Relaxed point defects in Ga2InLi3O6 (C2/m)

Each is one defect in a periodic cell, named by the atoms that it adds and removes. Nearby atoms may have rearranged, and its site needn't be the most stable one. Unless it was free, the lattice is the bulk crystal's, which may come from another functional.

One interstitial H atom (Ga16HIn8Li24O48, charge +1), loosely relaxed in r2SCAN+rVV10:
97
Lattice="-3.4057 0 9.6739 10.361 0 0.048 5.1805 9.0078 0.024" pbc="T T T"
O 0.749 0.004 1.124
O 3.505 1.598 1.128
O 8.683 1.58 1.145
O 6.096 2.9 1.138
O 3.338 4.502 1.142
O 6.1 6.1 1.144
O 8.687 7.407 1.144
O 8.52 4.485 1.171
O 11.284 6.1 1.168
O 13.87 7.406 1.169
O 11.106 9.002 1.178
O 11.273 2.921 1.26
H 11.217 3.064 2.217
Li 4.378 6.125 2.441
Li 4.327 8.998 2.449
Li 1.943 1.353 2.461
Li 6.839 1.567 2.466
Li 4.336 2.913 2.454
Li 9.168 2.871 2.493
Li 6.89 4.535 2.455
Li 12.216 4.868 2.489
Li 9.503 6.103 2.474
Li 6.934 7.389 2.456
Li 12.099 7.483 2.482
Li 9.537 8.964 2.474
O -0.04 1.613 3.712
O 2.559 2.884 3.726
O 5.322 4.505 3.747
O 10.524 4.493 3.731
O 2.564 6.117 3.738
O 7.915 9.004 3.743
O 5.153 1.596 3.76
O 7.726 2.901 3.773
O 7.746 6.098 3.765
O 5.154 7.413 3.754
O 10.333 7.409 3.779
O 13.093 9.007 3.788
In 0.882 0.002 4.839
Ga 0.891 3.005 4.833
In 6.066 0.001 4.884
Ga 3.482 1.494 4.868
Ga 8.653 1.491 4.901
Ga 6.065 3.009 4.883
In 3.474 4.498 4.851
In 8.664 4.503 4.88
Ga 6.068 6.001 4.873
Ga 11.247 6.007 4.901
Ga 3.48 7.509 4.859
Ga 8.656 7.507 4.883
O -0.956 0 5.972
O 1.799 1.595 5.958
O 6.981 1.599 6.002
O 4.389 2.906 5.98
O 9.578 2.906 5.996
O 1.627 4.504 5.956
O 6.815 4.507 6.002
O 4.39 6.1 5.972
O 9.575 6.094 5.997
O 6.982 7.413 5.981
O 12.169 7.409 6.016
O 9.394 9.002 6.009
Li 0.095 1.599 7.234
Li 2.599 8.941 7.247
Li 5.21 1.601 7.284
Li 2.637 2.894 7.27
Li 7.805 2.909 7.312
Li 5.201 4.543 7.271
Li 10.404 4.513 7.299
Li 2.633 6.1 7.268
Li 7.786 6.116 7.283
Li 5.215 7.412 7.275
Li 10.4 7.398 7.309
Li 7.802 8.998 7.288
O 1.034 0.009 8.569
O 3.46 1.595 8.587
O 0.881 2.9 8.572
O 6.069 2.894 8.648
O 3.637 4.504 8.585
O 8.795 4.475 8.65
O 0.86 6.088 8.575
O 6.032 6.114 8.601
O 3.442 7.409 8.59
O 8.621 7.395 8.613
O 11.386 8.981 8.604
O -1.764 1.661 8.664
In -0.817 0 9.659
Ga 6.911 1.431 9.704
Ga 1.788 1.493 9.697
Ga -0.744 3.016 9.677
Ga 4.359 2.999 9.698
In 1.789 4.504 9.691
In 6.936 4.533 9.705
Ga 4.361 6.003 9.709
Ga 9.554 6.004 9.717
Ga 1.774 7.497 9.696
Ga 6.952 7.515 9.717
In 9.536 8.995 9.721

One interstitial H atom (Ga16HIn8Li24O48, charge -1), loosely relaxed in r2SCAN+rVV10:
97
Lattice="-3.4057 0 9.6739 10.361 0 0.048 5.1805 9.0078 0.024" pbc="T T T"
In 5.202 4.505 0.042
Ga 5.203 7.511 0.024
Ga 10.378 1.503 0.061
Ga 2.624 2.995 0.112
In 10.384 4.504 0.062
Ga 10.379 7.506 0.059
Ga 12.986 6.013 0.154
O 5.94 0.006 1.137
O 3.529 1.582 1.144
O 8.694 1.6 1.143
O 6.127 2.894 1.127
O 6.128 6.116 1.128
O 8.695 7.409 1.141
O 5.941 9.003 1.14
O 11.273 2.891 1.209
O 8.529 4.505 1.151
O 11.274 6.117 1.205
O 13.888 7.427 1.191
O 3.421 4.505 1.251
Li -0.833 0.005 2.415
Li 4.353 -0.001 2.44
Li 4.342 2.977 2.444
Li 4.337 6.035 2.444
Li 6.938 7.404 2.449
Li 1.693 1.565 2.451
Li 6.942 1.608 2.45
Li 9.49 2.951 2.519
Li 1.729 4.506 2.463
Li 6.995 4.509 2.513
Li 9.491 6.062 2.518
Li 12.052 7.445 2.495
O 5.229 4.507 3.609
O 7.899 0.014 3.732
O -0.019 1.542 3.652
O 5.145 1.609 3.726
O 2.524 2.905 3.732
O 2.523 6.108 3.733
O 5.142 7.407 3.724
O 10.345 7.474 3.694
O 7.898 9.001 3.729
O 7.753 2.943 3.784
O 10.434 4.505 3.809
O 7.751 6.07 3.78
Ga 3.456 1.5 4.839
Ga 8.661 1.488 4.848
Ga 0.868 2.992 4.825
Ga 6.021 3.016 4.805
Ga 6.019 6 4.803
Ga 3.455 7.515 4.839
Ga 8.66 7.528 4.842
In 6.053 0.01 4.871
In 3.457 4.507 4.852
Ga 11.228 6.019 4.872
In 6.053 9.003 4.87
In 8.616 4.508 5.113
O 9.677 2.693 5.949
O 4.323 2.884 5.949
O 6.478 4.508 5.863
O 4.321 6.13 5.948
O 9.675 6.324 5.937
O 4.209 0.05 5.961
O 1.816 1.565 5.954
O 6.972 1.61 5.968
O 1.602 4.505 5.972
O 6.972 7.405 5.966
O 12.177 7.446 6.002
O 4.21 8.965 5.964
H 8.492 4.51 6.889
Li 2.635 0.023 7.247
Li 2.627 2.891 7.248
Li 2.618 6.117 7.249
Li 2.632 8.987 7.248
Li 0.083 1.574 7.272
Li 5.211 1.626 7.251
Li 7.829 2.828 7.3
Li 5.181 4.503 7.265
Li 7.813 6.183 7.296
Li 5.203 7.385 7.25
Li 10.44 7.42 7.32
Li 10.348 4.47 7.369
O 1.048 0.003 8.568
O 6.229 0 8.594
O -1.714 1.609 8.597
O 3.469 1.6 8.579
O 0.877 2.903 8.608
O 6.065 2.908 8.604
O 3.635 4.504 8.58
O 0.879 6.108 8.611
O 6.066 6.102 8.602
O 3.469 7.41 8.579
O 8.646 7.399 8.641
O 8.896 4.501 8.871
In 4.381 0.003 9.698
Ga 1.798 1.498 9.697
Ga 4.384 3.008 9.7
Ga 4.383 6.002 9.698
In 4.381 9.006 9.699

One interstitial H atom (Ga16HIn8Li24O48, charge +1), loosely relaxed in HSE06:
97
Lattice="-3.4057 0 9.6739 10.361 0 0.048 5.1805 9.0078 0.024" pbc="T T T"
Ga 5.19 1.489 0.024
Ga 7.772 6.004 0.037
Ga 5.181 7.497 0.024
O 0.752 0.006 1.115
O 3.501 1.598 1.119
O 8.682 1.575 1.134
O 6.095 2.899 1.125
O 3.342 4.503 1.131
O 6.101 6.098 1.135
O 8.684 7.411 1.139
O 8.523 4.486 1.164
O 11.283 6.098 1.162
O 13.87 7.406 1.16
O 11.108 9.002 1.17
O 11.27 2.927 1.262
H 11.218 3.059 2.223
Li 4.38 6.134 2.441
Li 4.327 9 2.45
Li 1.95 1.358 2.467
Li 6.835 1.576 2.466
Li 4.334 2.905 2.453
Li 9.167 2.861 2.494
Li 6.891 4.533 2.456
Li 12.215 4.871 2.491
Li 9.502 6.111 2.475
Li 6.934 7.38 2.457
Li 12.099 7.478 2.483
Li 9.537 8.962 2.476
O -0.039 1.607 3.72
O 2.562 2.886 3.737
O 10.517 4.498 3.742
O 2.566 6.115 3.746
O 7.908 0.001 3.772
O 5.155 1.595 3.768
O 7.727 2.899 3.78
O 5.319 4.505 3.753
O 7.747 6.095 3.773
O 5.155 7.413 3.762
O 10.335 7.411 3.789
O 7.911 9.004 3.752
In 0.877 0.007 4.841
Ga 0.886 3.006 4.827
In 3.476 4.494 4.849
In 6.064 0.001 4.883
Ga 3.482 1.495 4.867
Ga 8.658 1.492 4.901
Ga 6.065 3.011 4.882
In 8.666 4.499 4.879
Ga 6.068 5.997 4.872
Ga 11.246 6.001 4.899
Ga 3.481 7.515 4.859
Ga 8.656 7.507 4.882
O 1.799 1.596 5.95
O 1.632 4.503 5.948
O -0.957 0.003 5.966
O 6.982 1.597 5.992
O 4.389 2.907 5.972
O 9.575 2.908 5.992
O 6.818 4.505 5.994
O 4.386 6.098 5.962
O 9.575 6.093 5.99
O 6.98 7.416 5.971
O 12.164 7.408 6.006
O 9.395 9.003 5.998
Li 0.099 1.61 7.233
Li 5.21 1.609 7.282
Li 2.639 2.886 7.269
Li 7.806 2.897 7.313
Li 5.199 4.543 7.267
Li 10.406 4.512 7.296
Li 2.632 6.108 7.267
Li 7.786 6.127 7.279
Li 5.213 7.405 7.272
Li 10.398 7.391 7.308
Li 12.957 8.937 7.294
Li 7.802 8.999 7.286
O 1.033 0.009 8.576
O 3.462 1.595 8.599
O 0.884 2.904 8.58
O 3.636 4.507 8.593
O 0.858 6.087 8.584
O 6.033 6.113 8.603
O 3.442 7.411 8.598
O 8.62 7.395 8.62
O 11.383 8.982 8.615
O -1.759 1.657 8.671
O 6.07 2.894 8.654
O 8.793 4.476 8.654
Ga 6.915 1.433 9.701
Ga -0.745 3.019 9.674
Ga 4.363 3.006 9.7
In 1.791 4.506 9.695
In 6.938 4.532 9.708
Ga 9.549 6.002 9.719
Ga 6.949 7.515 9.72
In 4.37 9.005 9.686
In 9.531 8.988 9.723

One interstitial H atom (Ga16HIn8Li24O48, charge -1), loosely relaxed in HSE06:
97
Lattice="-3.4057 0 9.6739 10.361 0 0.048 5.1805 9.0078 0.024" pbc="T T T"
In 5.205 4.505 0.041
Ga 5.207 7.511 0.023
Ga 10.381 1.504 0.059
Ga 2.627 2.995 0.111
In 10.387 4.504 0.059
Ga 10.382 7.506 0.058
Ga 12.988 6.013 0.154
O 5.945 0.006 1.127
O 3.529 1.582 1.134
O 8.696 1.598 1.131
O 6.131 2.897 1.116
O 8.536 4.505 1.142
O 6.132 6.113 1.117
O 8.698 7.411 1.13
O 5.945 9.003 1.129
O 11.274 2.895 1.199
O 3.425 4.505 1.242
O 11.275 6.113 1.196
O 13.889 7.427 1.182
Li -0.832 0.004 2.417
Li 4.353 0 2.441
Li 6.943 1.618 2.448
Li 4.342 2.976 2.445
Li 4.338 6.036 2.445
Li 6.939 7.393 2.446
Li 1.686 1.578 2.454
Li 9.492 2.941 2.519
Li 1.729 4.506 2.467
Li 6.997 4.509 2.511
Li 9.492 6.072 2.517
Li 12.045 7.432 2.499
O 5.222 4.506 3.615
O 7.896 0.016 3.743
O -0.019 1.537 3.66
O 5.144 1.61 3.735
O 2.518 2.908 3.745
O 2.517 6.105 3.745
O 5.142 7.405 3.734
O 10.344 7.478 3.703
O 7.895 8.999 3.74
O 7.753 2.948 3.792
O 10.426 4.505 3.822
O 7.751 6.065 3.789
Ga 3.452 1.499 4.844
Ga 8.659 1.488 4.848
Ga 0.866 2.994 4.828
Ga 6.02 3.014 4.803
Ga 6.017 6.001 4.802
Ga 3.452 7.515 4.844
Ga 8.658 7.527 4.843
In 6.051 0.01 4.87
In 3.455 4.507 4.853
Ga 11.227 6.017 4.875
In 6.05 9.002 4.87
In 8.611 4.508 5.122
O 9.674 2.695 5.943
O 4.317 2.887 5.943
O 6.475 4.508 5.854
O 4.316 6.127 5.942
O 9.672 6.321 5.933
O 4.209 0.05 5.953
O 1.812 1.56 5.95
O 6.968 1.607 5.96
O 1.603 4.505 5.965
O 6.968 7.407 5.958
O 12.172 7.451 5.998
O 4.21 8.965 5.956
H 8.488 4.51 6.88
Li 2.633 0.029 7.245
Li 5.209 1.638 7.249
Li 2.628 2.882 7.248
Li 2.619 6.126 7.248
Li 5.202 7.374 7.249
Li 2.63 8.98 7.247
Li 0.085 1.587 7.272
Li 7.827 2.812 7.298
Li 5.182 4.503 7.262
Li 7.814 6.199 7.295
Li 10.442 7.407 7.32
Li 10.345 4.472 7.371
O 1.05 0.004 8.579
O -1.712 1.607 8.603
O 3.475 1.597 8.585
O 0.884 2.906 8.616
O 6.069 2.911 8.611
O 3.637 4.504 8.591
O 0.885 6.105 8.618
O 6.07 6.099 8.609
O 3.474 7.413 8.584
O 8.649 7.401 8.648
O 11.412 9.007 8.628
O 8.9 4.502 8.874
In -0.797 -0.001 9.673
In 4.383 0.001 9.697
Ga 1.802 1.498 9.696
Ga 4.388 3.008 9.699
Ga 4.387 6.002 9.697
